Relaxed point defects in SrBe2As2 (P-3m1)

Each is one defect in a periodic cell, named by the atoms that it adds and removes. Nearby atoms may have rearranged, and its site needn't be the most stable one. Unless it was free, the lattice is the bulk crystal's, which may come from another functional.

As in place of one Sr atom (As21Be20Sr9, charge -3), loosely relaxed in r2SCAN:
50
Lattice="-5.9171 -3.4162 -7.095 -5.9171 -3.4162 7.095 -7.8894 6.8324 0" pbc="T T T"
As -9.896 -1.146 -5.019
As -5.96 -1.148 -4.871
As -11.831 2.224 -4.797
Be -11.889 4.507 -4.616
Be -7.888 -2.303 -4.363
Be -13.815 1.144 -4.364
Be -9.862 1.108 -4.354
Be -7.86 -4.51 -2.69
Be -13.848 -1.111 -2.698
Be -9.886 -1.132 -2.673
Be -7.903 2.284 -2.736
Be -5.937 -1.054 -2.598
Be -11.826 2.308 -2.561
As -9.896 -5.582 -2.305
As -11.882 -2.268 -2.09
As -7.948 -2.256 -2.013
As -3.968 -2.227 -2.014
As -9.856 1.14 -2.002
As -13.824 1.164 -2.03
As -5.922 1.223 -1.971
As -18.623 0.134 -0.223
Sr -9.98 -3.657 -0.001
Sr -13.774 -3.566 -0.011
Sr -5.936 -3.411 -0.007
Sr -15.749 -0.038 0.021
Sr -11.868 -0.035 -0.02
Sr -7.897 0.004 0.014
Sr -3.848 0.037 -0.007
Sr -9.838 3.509 -0.009
Sr -6.023 3.705 0.002
As -13.807 -1.253 2.038
As -9.907 -1.195 2.026
As -5.934 -1.15 1.981
As -15.799 2.245 2.043
As -11.835 2.216 1.992
As -7.902 2.267 2.068
As -9.843 5.687 2.107
Be -11.861 4.482 2.55
Be -13.83 1.056 2.629
Be -7.939 -2.304 2.658
Be -9.899 1.103 2.659
Be -5.933 1.125 2.663
Be -11.851 -2.331 2.774
Be -5.981 -1.106 4.313
Be -7.912 -4.553 4.38
Be -9.86 -1.143 4.351
Be -11.939 2.312 4.654
As -7.891 -2.273 4.94
As -13.883 1.093 4.879
As -9.88 1.153 4.994

As in place of one Sr atom (As21Be20Sr9, charge -2, atomic moments summing to 0.5 μB), loosely relaxed in r2SCAN:
50
Lattice="-5.9171 -3.4162 -7.095 -5.9171 -3.4162 7.095 -7.8894 6.8324 0" pbc="T T T"
As -9.884 -1.131 -5.02
As -5.949 -1.155 -4.889
As -11.84 2.279 -4.847
Be -7.883 -2.291 -4.357
Be -3.988 -2.273 -4.371
Be -9.853 1.128 -4.379
Be -13.815 1.154 -4.37
Be -7.86 -4.513 -2.686
Be -13.839 -1.116 -2.709
Be -9.895 -1.133 -2.682
Be -7.915 2.268 -2.744
Be -5.958 -1.057 -2.61
Be -11.849 2.324 -2.573
As -9.91 -5.607 -2.242
As -11.883 -2.263 -2.087
As -7.959 -2.262 -2.007
As -3.979 -2.227 -2.005
As -13.827 1.164 -2.029
As -9.869 1.153 -2.028
As -5.927 1.209 -1.992
As -18.699 -0.114 -0.271
Sr -9.991 -3.625 0.016
Sr -13.775 -3.541 -0.01
Sr -5.954 -3.417 0.007
Sr -15.771 -0.046 -0.002
Sr -11.862 -0.022 -0.019
Sr -7.891 0.009 0.011
Sr -3.852 0.047 0.008
Sr -9.822 3.522 -0.002
Sr -5.987 3.643 -0.019
As -13.808 -1.224 2.023
As -9.893 -1.184 2.022
As -5.919 -1.145 2.003
As -15.812 2.247 2.039
As -11.828 2.236 2.011
As -7.887 2.282 2.062
As -9.846 5.69 2.121
Be -13.831 1.077 2.612
Be -11.843 4.495 2.569
Be -7.928 -2.293 2.663
Be -9.875 1.11 2.652
Be -5.92 1.138 2.67
Be -11.848 -2.325 2.76
Be -9.855 -1.151 4.35
Be -5.987 -1.106 4.326
Be -7.917 -4.54 4.376
Be -11.899 2.27 4.538
As -13.894 1.1 4.874
As -7.889 -2.278 4.954
As -9.867 1.14 4.981

As in place of one Be atom (As21Be19Sr10, charge +1), loosely relaxed in r2SCAN:
50
Lattice="-5.9171 -3.4162 -7.095 -5.9171 -3.4162 7.095 -7.8894 6.8324 0" pbc="T T T"
As -9.872 -1.151 -5.038
As -5.939 -1.158 -4.97
As -11.808 2.269 -5.033
Be -8.007 -2.361 -4.417
Be -13.793 1.14 -4.398
Be -9.839 1.133 -4.4
Be -11.703 4.491 -4.421
Be -9.948 -1.153 -2.72
Be -13.793 -1.124 -2.685
Be -15.815 2.171 -2.73
Be -11.803 2.189 -2.725
Be -7.964 2.361 -2.738
As -5.922 -1.146 -2.537
As -8.117 -2.43 -2.076
As -11.855 -2.283 -2.059
As -17.778 1.121 -2.068
As -9.85 1.109 -2.085
As -13.802 1.156 -2.087
As -5.926 1.431 -2.102
As -11.608 4.433 -2.09
Sr -13.817 -3.403 -0.003
Sr -15.763 0.029 -0.032
Sr -11.822 0.014 -0.022
Sr -7.901 0.002 -0.02
Sr -3.924 0.017 -0.026
Sr -13.785 3.381 -0.007
Sr -9.799 3.362 0.049
Sr -5.922 3.483 0.038
Sr -7.91 6.808 0.006
Sr -9.915 -3.446 0.071
As -5.906 -1.152 2.047
As -13.813 -1.117 2.046
As -9.839 -1.12 2.05
As -15.742 2.279 2.056
As -11.816 2.265 2.073
As -7.851 2.264 2.086
As -9.869 5.66 2.052
Be -7.88 -2.272 2.69
Be -11.835 -2.124 2.671
Be -13.784 1.147 2.699
Be -5.915 1.126 2.704
Be -9.84 1.152 2.702
Be -11.837 4.532 2.696
Be -7.811 -4.498 4.37
Be -5.92 -1.136 4.395
Be -9.804 -1.04 4.366
Be -11.826 2.278 4.401
As -7.897 -2.248 5.014
As -13.82 1.181 5.025
As -9.841 1.172 5.026

Sr in place of one As atom (As19Be20Sr11, charge +1), loosely relaxed in r2SCAN:
50
Lattice="-5.9171 -3.4162 -7.095 -5.9171 -3.4162 7.095 -7.8894 6.8324 0" pbc="T T T"
As -9.861 -1.2 -5.086
As -11.757 2.152 -5.054
Be -8.131 -2.561 -4.49
Sr -5.765 -0.377 -4.454
Be -9.83 1.02 -4.384
Be -13.78 1.075 -4.41
Be -11.456 4.224 -4.397
Be -13.791 -1.143 -2.75
Be -9.876 -1.145 -2.773
Be -15.744 2.217 -2.779
Be -11.865 2.245 -2.728
Be -7.974 2.248 -2.668
As -7.816 -2.222 -2.269
As -3.998 -2.247 -2.228
As -11.831 -2.289 -2.12
As -17.726 1.098 -2.131
As -13.799 1.131 -2.109
As -9.88 1.113 -2.099
As -5.926 1.183 -1.941
Be -5.921 -1.116 -1.81
Sr -9.741 -3.419 -0.281
Sr -13.883 -3.462 -0.193
Sr -15.785 -0.033 -0.058
Sr -11.833 -0.034 -0.061
Sr -9.896 3.376 -0.08
Sr -3.946 -0.069 0.045
Sr -13.798 3.416 -0.001
Sr -5.937 3.434 -0.02
Sr -7.899 -0.042 0.062
As -7.934 -4.572 1.975
As -13.8 -1.176 2.029
As -9.907 -1.181 2.049
As -11.841 2.221 2.01
As -7.883 2.253 2.033
As -9.864 5.538 2.022
As -5.937 -1.208 2.114
Be -13.83 1.147 2.622
Be -9.843 1.165 2.632
Be -7.887 -2.319 2.716
Be -5.958 1.079 2.652
Be -11.854 4.461 2.656
Be -11.866 -0.975 3.157
Be -15.799 2.26 4.332
Be -11.841 2.258 4.331
Be -9.816 -1.184 4.42
Be -5.902 -1.175 4.4
As -13.825 1.126 4.947
As -9.883 1.122 4.943
As -7.901 -2.335 4.996
Sr -13.803 3.401 7.065

Sr in place of one As atom (As19Be20Sr11, charge +3, atomic moments summing to 0.7 μB), loosely relaxed in r2SCAN:
50
Lattice="-5.9171 -3.4162 -7.095 -5.9171 -3.4162 7.095 -7.8894 6.8324 0" pbc="T T T"
As -9.908 -1.159 -5.099
As -11.802 2.183 -5.051
Be -8.299 -2.542 -4.418
Be -9.842 1.05 -4.37
Be -13.825 1.097 -4.368
Be -11.051 4.001 -4.121
Be -13.821 -1.145 -2.754
Be -9.903 -1.1 -2.786
Be -15.746 2.214 -2.781
Be -11.899 2.172 -2.703
Be -8.027 2.275 -2.714
As -7.81 -2.22 -2.297
As -17.75 1.116 -2.153
As -11.855 -2.264 -2.148
As -13.833 1.118 -2.083
As -9.905 1.122 -2.08
As -5.95 1.159 -2.066
As -11.851 4.539 -2.103
Be -5.939 -1.143 -1.869
Sr -9.736 -3.345 -0.39
Sr -13.835 -3.421 -0.131
Sr -15.819 -0.028 -0.083
Sr -11.864 -0.027 -0.063
Sr -7.924 0.001 0.036
Sr -3.958 -0.032 0.04
Sr -13.817 3.39 0.016
Sr -9.889 3.382 -0.033
Sr -5.95 3.425 -0.047
As -7.969 -4.579 1.994
As -9.904 -1.172 2.015
As -13.849 -1.142 2.019
As -11.861 2.242 2.014
As -7.911 2.282 2.029
As -9.866 5.617 2.005
As -5.97 -1.187 2.062
Be -5.997 1.1 2.644
Be -13.812 1.151 2.649
Be -11.892 4.491 2.64
Sr -11.079 -4.053 2.652
Be -7.899 -2.279 2.738
Be -9.877 1.189 2.662
Be -11.903 -1.24 3.014
Be -11.851 2.261 4.326
Be -7.883 -4.517 4.395
Be -9.816 -1.138 4.406
Be -5.924 -1.144 4.355
As -7.915 -2.294 5.008
As -13.851 1.135 4.959
As -9.889 1.124 4.96
Sr -13.811 3.402 7.001

Sr in place of one As atom (As19Be20Sr11, charge +5), loosely relaxed in r2SCAN:
50
Lattice="-5.9171 -3.4162 -7.095 -5.9171 -3.4162 7.095 -7.8894 6.8324 0" pbc="T T T"
As -9.864 -1.145 -5.086
As -11.816 2.211 -5.04
Be -13.816 1.101 -4.352
Be -9.838 1.074 -4.354
Be -8.38 -2.581 -4.342
Be -11.055 4 -4.098
Be -13.836 -1.157 -2.754
Be -9.927 -1.069 -2.77
Be -15.733 2.184 -2.763
Be -11.931 2.151 -2.708
Be -8.049 2.242 -2.71
As -7.796 -2.211 -2.271
As -11.852 -2.288 -2.143
As -4.004 -2.267 -2.097
As -17.77 1.126 -2.143
As -13.846 1.095 -2.073
As -9.931 1.131 -2.073
As -5.944 1.111 -2.059
Be -5.96 -1.151 -1.998
Sr -9.693 -3.311 -0.415
Sr -13.906 -3.375 -0.196
Sr -15.834 -0.045 -0.081
Sr -11.872 -0.046 -0.063
Sr -3.897 0.011 0.038
Sr -7.98 0.06 0.044
Sr -13.788 3.321 0.025
Sr -9.896 3.391 -0.014
Sr -5.959 3.405 -0.032
As -7.961 -4.59 2.018
As -13.822 -1.165 2.038
As -9.905 -1.161 2.038
As -5.965 -1.182 1.977
As -11.849 2.253 2.03
As -7.899 2.288 2.046
As -9.842 5.662 2.02
Sr -10.981 -3.999 2.619
Be -4.024 -2.321 2.629
Be -5.989 1.085 2.631
Be -7.876 -2.263 2.726
Be -13.783 1.148 2.654
Be -9.869 1.208 2.667
Be -11.898 -1.241 3.038
Be -5.911 -1.134 4.324
Be -11.868 2.256 4.332
Be -7.881 -4.505 4.403
Be -9.796 -1.147 4.417
As -7.878 -2.277 5.012
As -13.865 1.102 4.956
As -9.922 1.112 4.958
Sr -13.803 3.3 6.926

Sr in place of one As atom (As19Be20Sr11, charge -1, atomic moments summing to 0.7 μB), loosely relaxed in r2SCAN:
50
Lattice="-5.9171 -3.4162 -7.095 -5.9171 -3.4162 7.095 -7.8894 6.8324 0" pbc="T T T"
As -9.927 -1.089 -5.052
As -11.833 2.264 -5.062
Sr -5.803 -1.724 -4.406
Be -13.802 1.179 -4.39
Be -9.842 1.182 -4.422
Be -8.561 -2.58 -4.198
Be -10.977 4.105 -4.09
Be -7.886 2.209 -2.779
Be -9.937 -1.151 -2.709
Be -13.823 -1.143 -2.719
Be -15.793 2.239 -2.69
Be -11.825 2.216 -2.677
As -5.908 1.046 -2.263
As -9.86 -5.69 -2.118
As -11.867 -2.261 -2.122
As -7.889 -2.276 -2.102
As -13.81 1.149 -2.088
As -9.861 1.119 -2.108
As -11.787 4.523 -2.052
Be -5.904 -1.153 -1.781
Sr -9.922 -3.367 -0.064
Sr -15.811 0.024 -0.05
Sr -5.909 3.382 -0.1
Sr -13.753 -3.443 -0.025
Sr -5.93 -3.407 0.046
Sr -11.835 -0.009 -0.024
Sr -7.879 0.024 0.019
Sr -3.956 0.047 0.023
Sr -9.855 3.393 -0.025
As -7.932 -4.487 2.033
As -13.867 -1.056 2.014
As -9.834 -1.037 2.023
As -7.887 2.358 2.043
As -9.849 5.698 2.044
As -5.931 -1.113 2.111
As -11.834 2.305 2.051
Be -11.845 -2 2.511
Be -13.856 1.2 2.606
Be -3.976 -2.274 2.663
Be -7.936 -2.185 2.674
Be -9.829 1.22 2.661
Be -5.982 1.196 2.656
Be -9.864 -1.158 4.338
Be -5.921 -1.149 4.4
Be -15.717 2.274 4.38
Be -11.801 2.257 4.359
As -13.778 1.071 4.921
As -7.914 -2.292 4.975
As -9.846 1.13 4.99
Sr -13.813 3.309 6.837

Sr in place of one As atom (As19Be20Sr11, charge +2, atomic moments summing to 0.4 μB), loosely relaxed in r2SCAN:
50
Lattice="-5.9171 -3.4162 -7.095 -5.9171 -3.4162 7.095 -7.8894 6.8324 0" pbc="T T T"
As -9.9 -1.164 -5.095
As -11.806 2.17 -5.052
Be -8.215 -2.506 -4.448
Be -9.86 1.042 -4.39
Be -13.829 1.092 -4.388
Be -11.077 4.014 -4.132
Be -13.815 -1.14 -2.753
Be -9.898 -1.119 -2.793
Be -15.761 2.222 -2.785
Be -11.88 2.179 -2.708
Be -8.013 2.286 -2.713
As -7.824 -2.232 -2.275
As -11.854 -2.269 -2.144
As -17.756 1.122 -2.145
As -13.831 1.124 -2.096
As -9.896 1.116 -2.091
As -5.954 1.172 -2.058
As -11.83 4.523 -2.091
Be -5.935 -1.147 -1.857
Sr -9.747 -3.361 -0.386
Sr -13.831 -3.437 -0.133
Sr -15.821 -0.013 -0.082
Sr -11.88 -0.021 -0.061
Sr -7.913 0.004 0.038
Sr -3.954 -0.018 0.04
Sr -13.82 3.383 0.019
Sr -9.88 3.388 -0.036
Sr -5.965 3.42 -0.049
As -7.955 -4.571 1.995
As -9.909 -1.165 2.021
As -13.874 -1.122 2.023
As -11.864 2.247 2.023
As -7.903 2.268 2.029
As -9.874 5.608 2.014
As -5.958 -1.182 2.066
Be -5.981 1.112 2.645
Be -13.834 1.154 2.65
Be -11.874 4.49 2.645
Sr -11.102 -4.074 2.662
Be -7.898 -2.277 2.724
Be -9.878 1.179 2.662
Be -11.919 -1.278 3.01
Be -11.847 2.267 4.333
Be -7.878 -4.539 4.392
Be -9.839 -1.122 4.405
Be -5.93 -1.148 4.361
As -7.927 -2.296 4.999
As -13.837 1.137 4.968
As -9.883 1.137 4.966
Sr -5.936 -3.419 6.998

Sr in place of one As atom (As19Be20Sr11, charge +4, atomic moments summing to 0.3 μB), relaxed in r2SCAN:
50
Lattice="-5.9171 -3.4162 -7.095 -5.9171 -3.4162 7.095 -7.8894 6.8324 0" pbc="T T T"
As -9.864 -1.154 -5.081
As -11.803 2.194 -5.028
Be -8.287 -2.539 -4.378
Be -13.819 1.096 -4.361
Be -9.843 1.061 -4.356
Be -11.069 4.008 -4.103
Be -13.831 -1.154 -2.761
Be -9.919 -1.079 -2.777
Be -15.746 2.193 -2.771
Be -11.921 2.159 -2.7
Be -8.042 2.267 -2.7
As -7.817 -2.22 -2.251
As -11.852 -2.278 -2.171
As -17.763 1.122 -2.175
As -3.999 -2.271 -2.09
As -13.845 1.1 -2.079
As -9.924 1.134 -2.07
Be -5.966 -1.153 -1.981
As -5.949 1.124 -2.048
Sr -9.735 -3.353 -0.398
Sr -13.84 -3.399 -0.144
Sr -15.827 -0.049 -0.086
Sr -11.892 -0.043 -0.071
Sr -3.891 0.013 0.038
Sr -7.984 0.051 0.045
Sr -13.817 3.303 0.023
Sr -9.891 3.393 -0.011
Sr -5.948 3.42 -0.024
As -7.97 -4.591 2.013
As -9.916 -1.162 2.032
As -5.965 -1.186 1.964
As -13.841 -1.145 2.045
As -11.859 2.236 2.021
As -7.908 2.282 2.036
As -9.846 5.65 2.023
Sr -11.028 -4.013 2.607
Be -5.985 1.092 2.622
Be -11.9 4.498 2.619
Be -7.893 -2.274 2.706
Be -13.808 1.145 2.667
Be -9.878 1.191 2.674
Be -11.908 -1.235 3.039
Be -5.911 -1.136 4.315
Be -11.85 2.254 4.327
Be -7.874 -4.512 4.398
Be -9.802 -1.145 4.413
As -7.885 -2.282 4.984
As -13.85 1.127 4.975
As -9.898 1.111 4.969
Sr -13.788 3.381 6.987

Be in place of one As atom (As19Be21Sr10, charge +1), loosely relaxed in r2SCAN:
50
Lattice="-5.9171 -3.4162 -7.095 -5.9171 -3.4162 7.095 -7.8894 6.8324 0" pbc="T T T"
As -11.733 2.163 -5.08
As -9.845 -1.176 -5.029
Be -5.371 -1.282 -4.484
Be -13.764 1.115 -4.402
Be -9.803 1.077 -4.385
Be -8.151 -2.442 -4.265
Be -11.898 2.328 -2.8
Be -7.899 -4.556 -2.724
Be -13.834 -1.125 -2.713
Be -9.947 -1.071 -2.701
Be -7.963 2.357 -2.679
Be -6.183 -0.819 -2.64
As -4.153 -2.089 -2.455
As -9.86 -5.666 -2.105
As -11.86 -2.258 -2.068
As -7.96 -2.2 -2.078
As -13.818 1.175 -2.1
As -9.927 1.213 -2.066
As -6.015 1.275 -1.934
Sr -5.859 -3.377 -0.089
Sr -9.896 3.462 -0.057
Sr -9.85 -3.471 0.023
Sr -13.765 -3.444 0.026
Sr -19.66 0.032 0.008
Sr -15.71 -0.02 -0.047
Sr -11.829 -0.014 0.014
Sr -3.949 0 -0.042
Sr -5.944 3.433 0.014
Sr -7.955 0.009 0.054
As -5.898 -1.171 2.044
As -15.616 2.237 1.971
As -11.781 2.259 2.045
As -9.811 5.701 2.042
As -9.878 -1.276 2.119
As -13.753 -1.216 2.099
As -7.886 2.248 2.068
Be -17.448 0.945 2.419
Be -7.852 -2.33 2.684
Be -13.723 1.099 2.685
Be -9.854 1.096 2.727
Be -5.933 1.088 2.697
Be -11.833 4.521 2.69
Be -11.886 -2.392 2.903
Be -7.931 -4.471 4.276
Be -9.887 -1.108 4.415
Be -5.925 -1.111 4.376
Be -11.854 2.301 4.371
As -7.896 -2.244 5.023
As -9.885 1.145 5.034
As -13.868 1.207 5.003

Be in place of one As atom (As19Be21Sr10, charge +3), loosely relaxed in r2SCAN:
50
Lattice="-5.9171 -3.4162 -7.095 -5.9171 -3.4162 7.095 -7.8894 6.8324 0" pbc="T T T"
As -11.759 2.235 -5.052
As -9.715 -1.126 -5.024
Be -13.753 1.116 -4.371
Be -9.847 1.133 -4.369
Be -7.978 -2.435 -4.29
Be -11.338 4.275 -4.273
Be -7.694 -0.134 -4.177
Be -6 -1.101 -2.865
Be -13.817 -1.122 -2.72
Be -9.914 -1.136 -2.678
Be -15.771 2.242 -2.722
Be -11.867 2.262 -2.721
Be -7.922 2.33 -2.661
As -4.021 -2.231 -2.202
As -9.851 -5.686 -2.068
As -11.822 -2.274 -2.07
As -7.905 -2.239 -2.07
As -5.951 1.123 -2.076
As -13.805 1.15 -2.076
As -9.87 1.156 -2.068
Sr -13.831 -3.425 -0.172
Sr -9.821 -3.428 -0.022
Sr -15.743 -0.036 -0.049
Sr -11.809 0.002 -0.009
Sr -7.877 0 0.019
Sr -3.924 -0.018 -0.028
Sr -13.772 3.43 -0.033
Sr -9.873 3.423 -0.008
Sr -5.895 3.419 -0.029
As -9.823 -1.208 2.049
As -15.698 2.228 2.026
As -13.744 -1.265 2.075
As -5.875 -1.161 2.061
As -11.788 2.262 2.059
As -7.838 2.264 2.061
As -9.791 5.69 2.054
Be -7.835 -2.309 2.7
Be -9.831 1.117 2.692
Be -11.816 4.543 2.707
Be -11.742 -2.113 2.801
Be -5.992 1.05 2.759
Be -13.715 1.201 2.757
Be -7.896 -4.53 4.362
Be -5.893 -1.15 4.381
Be -9.844 -1.139 4.356
Be -11.818 2.287 4.381
As -7.888 -2.289 5.009
As -9.877 1.126 4.991
As -13.82 1.162 5.024
Sr -13.772 3.403 7.069

Be in place of one As atom (As19Be21Sr10, charge +5), relaxed in r2SCAN:
50
Lattice="-5.9171 -3.4162 -7.095 -5.9171 -3.4162 7.095 -7.8894 6.8324 0" pbc="T T T"
As -9.939 -1.174 -5.075
As -11.833 2.159 -5.104
Be -13.876 1.086 -4.391
Be -9.859 1.064 -4.387
Be -8.452 -2.611 -4.278
Be -11.38 4.149 -4.325
Be -11.91 2.082 -2.826
Be -15.783 2.206 -2.752
Be -8.059 2.272 -2.769
Be -13.838 -1.167 -2.747
Be -9.949 -1.113 -2.74
Be -6.004 -1.114 -2.512
As -4.021 -2.143 -2.269
As -7.887 -2.252 -2.188
As -5.959 1.095 -2.154
As -9.913 -5.716 -2.129
As -11.883 -2.301 -2.114
As -13.847 1.112 -2.103
As -9.937 1.129 -2.094
Sr -9.841 -3.421 -0.203
Sr -13.905 -3.374 -0.093
Sr -15.825 -0.005 -0.092
Sr -11.895 -0.042 -0.055
Sr -7.899 6.738 -0.079
Sr -7.972 0.014 -0.013
Sr -3.953 0.003 0.011
Sr -13.798 3.367 -0.05
Sr -9.93 3.381 -0.03
Sr -5.983 3.36 -0.034
As -7.976 -4.562 2.035
As -5.949 -1.168 1.972
As -13.88 -1.12 2.012
As -11.887 2.237 2.031
As -7.963 2.248 2.034
As -9.905 5.639 2.009
As -9.902 -1.311 2.065
Be -11.909 4.492 2.646
Be -7.787 -2.229 2.652
Be -13.786 1.128 2.711
Be -6.03 1.097 2.661
Be -9.92 1.234 2.738
Be -11.938 -1.732 2.822
Be -9.544 -3.354 3.634
Be -5.889 -1.111 4.278
Be -11.88 2.26 4.348
Be -9.897 -1.062 4.417
Be -15.677 2.242 4.412
As -7.923 -2.282 4.991
As -13.843 1.096 5.008
As -9.923 1.131 5.008

Be in place of one As atom (As19Be21Sr10, charge -1, atomic moments summing to 0.9 μB), loosely relaxed in r2SCAN:
50
Lattice="-5.9171 -3.4162 -7.095 -5.9171 -3.4162 7.095 -7.8894 6.8324 0" pbc="T T T"
As -9.826 -1.17 -5.022
Be -5.828 -1.175 -5.008
As -11.784 2.209 -5.034
Be -11.829 4.515 -4.554
Be -7.823 -2.28 -4.398
Be -13.779 1.115 -4.412
Be -9.84 1.099 -4.396
Be -6.017 -0.976 -2.853
Be -7.906 -4.53 -2.718
Be -13.822 -1.132 -2.7
Be -9.889 -1.13 -2.699
Be -11.855 2.321 -2.729
Be -7.901 2.314 -2.675
As -4.008 -2.208 -2.177
As -9.867 -5.675 -2.091
As -11.853 -2.266 -2.076
As -7.921 -2.241 -2.083
As -13.819 1.159 -2.074
As -9.89 1.165 -2.058
As -5.955 1.197 -2.004
Sr -11.79 -6.799 0.045
Sr -5.889 -3.385 -0.05
Sr -15.793 0.004 0.011
Sr -11.844 -0.012 0.02
Sr -7.898 -0.014 0.013
Sr -3.934 -0.018 -0.028
Sr -9.896 3.44 -0.036
Sr -5.913 3.431 0.021
Sr -13.749 -3.456 0.075
Sr -9.893 -3.48 0.067
As -15.717 2.265 2.042
As -13.797 -1.159 2.1
As -9.854 -1.182 2.1
As -5.887 -1.153 2.062
As -11.804 2.261 2.062
As -7.877 2.254 2.063
As -9.822 5.673 2.063
Be -7.867 -2.292 2.692
Be -13.785 1.135 2.702
Be -9.841 1.113 2.711
Be -5.896 1.122 2.698
Be -11.803 4.537 2.694
Be -11.866 -2.421 2.775
Be -7.918 -4.536 4.359
Be -9.887 -1.123 4.41
Be -5.929 -1.132 4.397
Be -11.841 2.29 4.392
As -7.9 -2.26 5.018
As -13.823 1.173 5.028
As -9.864 1.152 5.043

Be in place of one As atom (As19Be21Sr10, charge -3), loosely relaxed in r2SCAN:
50
Lattice="-5.9171 -3.4162 -7.095 -5.9171 -3.4162 7.095 -7.8894 6.8324 0" pbc="T T T"
Sr -5.902 -3.375 -6.974
Be -5.892 -1.136 -5.152
As -9.856 -1.156 -5.006
As -11.82 2.239 -4.975
Be -7.674 -2.18 -4.491
Be -4.088 -2.16 -4.52
Be -13.79 1.115 -4.411
Be -9.875 1.117 -4.399
Be -5.96 -1.122 -3.027
Be -7.951 -4.526 -2.7
Be -9.877 -1.193 -2.687
Be -13.83 -1.142 -2.685
Be -11.838 2.312 -2.677
Be -7.869 2.287 -2.674
As -9.896 -5.699 -2.085
As -11.873 -2.283 -2.085
As -7.936 -2.291 -2.081
As -3.976 -2.25 -2.094
As -13.832 1.144 -2.055
As -9.874 1.13 -2.052
As -5.924 1.149 -2.071
Sr -5.924 -3.388 -0.031
Sr -11.833 -0.059 0.03
Sr -15.833 0.039 0.041
Sr -7.859 -0.034 -0.025
Sr -3.925 0.007 -0.012
Sr -9.852 3.417 -0.014
Sr -5.916 3.413 0.012
Sr -13.746 -3.445 0.113
Sr -9.884 -3.421 0.099
As -7.829 -4.517 2.088
As -13.833 -1.124 2.11
As -9.806 -1.115 2.097
As -5.848 -1.133 2.078
As -11.806 2.228 2.06
As -7.871 2.271 2.065
As -9.846 5.646 2.085
Be -11.808 -2.493 2.598
Be -7.839 -2.25 2.693
Be -9.809 1.136 2.692
Be -13.803 1.156 2.704
Be -5.884 1.164 2.698
Be -11.777 4.516 2.695
Be -7.921 -4.564 4.399
Be -9.903 -1.128 4.403
Be -5.944 -1.149 4.419
Be -11.862 2.278 4.404
As -7.909 -2.264 5.011
As -13.819 1.162 5.041
As -9.873 1.164 5.046

Be in place of one As atom (As19Be21Sr10, charge +2, atomic moments summing to 0.5 μB), loosely relaxed in r2SCAN:
50
Lattice="-5.9171 -3.4162 -7.095 -5.9171 -3.4162 7.095 -7.8894 6.8324 0" pbc="T T T"
As -11.749 2.178 -5.081
As -9.859 -1.165 -5.043
Be -11.359 4.261 -4.498
Be -5.2 -1.226 -4.391
Be -13.784 1.116 -4.388
Be -9.791 1.078 -4.388
Be -8.228 -2.479 -4.272
Be -11.907 2.275 -2.782
Be -13.842 -1.128 -2.717
Be -9.962 -1.07 -2.711
Be -15.792 2.256 -2.723
Be -7.981 2.342 -2.703
Be -6.191 -0.875 -2.576
As -4.119 -2.12 -2.389
As -9.87 -5.667 -2.096
As -11.869 -2.255 -2.078
As -7.956 -2.207 -2.104
As -13.825 1.169 -2.096
As -9.93 1.203 -2.073
As -6 1.244 -2.009
Sr -5.886 -3.377 -0.071
Sr -15.741 -0.032 -0.055
Sr -13.801 -3.427 -0.003
Sr -9.849 -3.429 -0.036
Sr -19.674 0.02 -0.02
Sr -11.826 -0.011 0.005
Sr -7.949 0.011 0.046
Sr -3.957 0.018 -0.03
Sr -5.944 3.439 -0.018
Sr -9.902 3.453 -0.042
As -5.912 -1.164 2.043
As -15.664 2.25 1.986
As -11.804 2.266 2.043
As -9.826 5.697 2.039
As -9.863 -1.255 2.094
As -13.76 -1.211 2.075
As -7.892 2.265 2.061
Be -7.856 -2.305 2.698
Be -13.717 1.086 2.686
Be -9.863 1.122 2.717
Be -5.947 1.098 2.69
Be -11.859 4.524 2.688
Be -11.845 -2.302 2.818
Be -7.899 -4.453 4.314
Be -9.872 -1.104 4.395
Be -5.928 -1.107 4.374
Be -11.858 2.303 4.371
As -7.898 -2.24 5.029
As -9.894 1.142 5.017
As -13.869 1.195 4.997

Be in place of one As atom (As19Be21Sr10, charge +4, atomic moments summing to 0.3 μB), loosely relaxed in r2SCAN:
50
Lattice="-5.9171 -3.4162 -7.095 -5.9171 -3.4162 7.095 -7.8894 6.8324 0" pbc="T T T"
As -9.913 -1.169 -5.068
As -11.852 2.223 -5.077
Be -13.861 1.099 -4.392
Be -9.873 1.084 -4.395
Be -8.383 -2.572 -4.288
Be -11.527 4.279 -4.328
Be -11.898 2.166 -2.788
Be -8.016 2.258 -2.766
Be -13.839 -1.158 -2.738
Be -9.933 -1.123 -2.744
Be -5.95 -1.124 -2.694
Be -15.794 2.223 -2.745
As -7.875 -2.251 -2.19
As -3.995 -2.218 -2.175
As -9.926 -5.705 -2.112
As -11.884 -2.308 -2.108
As -13.846 1.125 -2.102
As -9.924 1.132 -2.099
As -5.939 1.098 -2.146
Sr -13.87 -3.425 -0.058
Sr -9.847 -3.406 -0.149
Sr -15.805 -0.009 -0.073
Sr -11.885 -0.035 -0.058
Sr -13.83 3.384 -0.054
Sr -7.943 6.78 -0.051
Sr -7.947 0.005 -0.038
Sr -3.97 -0.004 0.004
Sr -9.905 3.379 -0.011
Sr -5.981 3.374 -0.017
As -7.968 -4.551 2.042
As -13.853 -1.157 2.021
As -5.948 -1.169 1.989
As -11.884 2.237 2.042
As -7.939 2.243 2.044
As -9.905 5.646 2.025
As -9.888 -1.245 2.052
Be -7.813 -2.229 2.628
Be -13.783 1.108 2.718
Be -6.004 1.102 2.663
Be -9.903 1.193 2.729
Be -11.902 4.494 2.658
Be -11.899 -1.903 2.783
Be -9.666 -3.404 3.516
Be -5.918 -1.128 4.289
Be -9.923 -1.062 4.4
Be -15.716 2.198 4.404
Be -11.878 2.264 4.358
As -7.978 -2.32 4.968
As -13.842 1.098 5.01
As -9.919 1.133 5.012
